Relaxed structures: Si0.125Ge0.875/Si0.625Ge0.375 on Si0.375Ge0.625(001)

Each layer is strained to the substrate's lattice, and an alloy is one quasirandom cell.

A superlattice of the two layers (Ge57Si39), relaxed in r2SCAN:
96
Lattice="7.8743 0 0 0 7.8743 0 0 0 33.3665" pbc="T T T"
Si 0.039 0.013 0.709
Ge 3.898 0.004 0.69
Ge 0.005 3.921 0.675
Ge 3.932 3.931 0.655
Si 1.95 0.012 2.096
Ge 5.927 0.007 2.072
Ge 1.975 3.924 2.105
Ge 5.899 3.93 2.094
Ge 1.995 1.939 3.523
Ge 5.879 1.963 3.53
Ge 1.963 5.934 3.488
Ge 5.911 5.91 3.505
Ge 0.001 1.966 4.932
Si 3.936 1.962 4.929
Ge 0.004 5.909 4.94
Ge 3.933 5.913 4.922
Ge 3.938 0.027 6.334
Ge 3.935 3.911 6.33
Ge 7.873 0.007 6.369
Ge 0.003 3.93 6.364
Ge 1.979 0.01 7.781
Ge 5.895 0.01 7.782
Ge 1.976 3.928 7.786
Ge 5.9 3.928 7.788
Ge 1.995 1.965 9.232
Ge 5.88 1.961 9.237
Ge 1.971 5.91 9.2
Ge 5.904 5.914 9.205
Ge 0.004 1.939 10.646
Si 3.935 1.964 10.631
Ge 0.003 5.936 10.645
Ge 3.935 5.91 10.63
Ge 3.914 0.027 12.044
Ge 0 3.933 12.044
Ge 3.938 3.91 12.024
Si 0.023 0.005 12.059
Si 1.945 0.007 13.424
Ge 5.932 0.01 13.441
Ge 1.972 3.929 13.462
Ge 5.903 3.927 13.467
Ge 1.961 5.946 14.836
Ge 1.983 1.927 14.859
Ge 5.892 1.962 14.905
Ge 5.914 5.912 14.872
Ge 0.016 1.96 16.313
Si 3.921 1.952 16.262
Ge 0.011 5.916 16.312
Ge 3.927 5.925 16.27
Ge 3.897 3.905 17.649
Si 0.004 0.004 17.704
Ge 3.934 0.035 17.696
Si 0.038 3.934 17.672
Si 5.934 0.028 19.045
Ge 5.932 3.907 19.024
Si 1.939 0.008 19.057
Si 1.942 3.93 19.06
Si 5.923 1.947 20.416
Si 1.949 1.963 20.402
Si 1.957 5.911 20.381
Ge 5.915 5.928 20.415
Si 3.935 1.96 21.706
Si 3.899 5.912 21.726
Si 0.001 1.962 21.773
Si 0.038 5.911 21.772
Ge 3.928 0.003 23.109
Si 0.028 3.941 23.092
Ge 3.905 3.932 23.08
Si 0.006 7.868 23.118
Si 1.941 0.023 24.472
Si 1.942 3.914 24.47
Ge 5.931 3.97 24.466
Si 5.93 7.843 24.468
Ge 5.923 1.943 25.834
Si 1.951 1.966 25.808
Ge 1.98 5.909 25.831
Si 5.895 5.931 25.859
Ge 3.9 1.963 27.195
Si 3.955 5.913 27.202
Ge 0.039 1.963 27.255
Ge 7.855 5.914 27.261
Si 0.01 0.003 28.647
Si 0.026 3.936 28.623
Ge 3.911 3.963 28.6
Ge 3.928 7.85 28.617
Si 5.927 0.025 29.968
Si 1.942 3.948 29.995
Ge 5.934 3.91 29.99
Si 1.947 7.864 29.996
Si 1.962 1.965 31.316
Si 1.954 5.91 31.342
Si 5.912 1.93 31.356
Ge 5.921 5.945 31.364
Si 0.013 1.932 32.68
Si 3.926 1.957 32.651
Si 0.034 5.939 32.728
Si 3.905 5.915 32.677
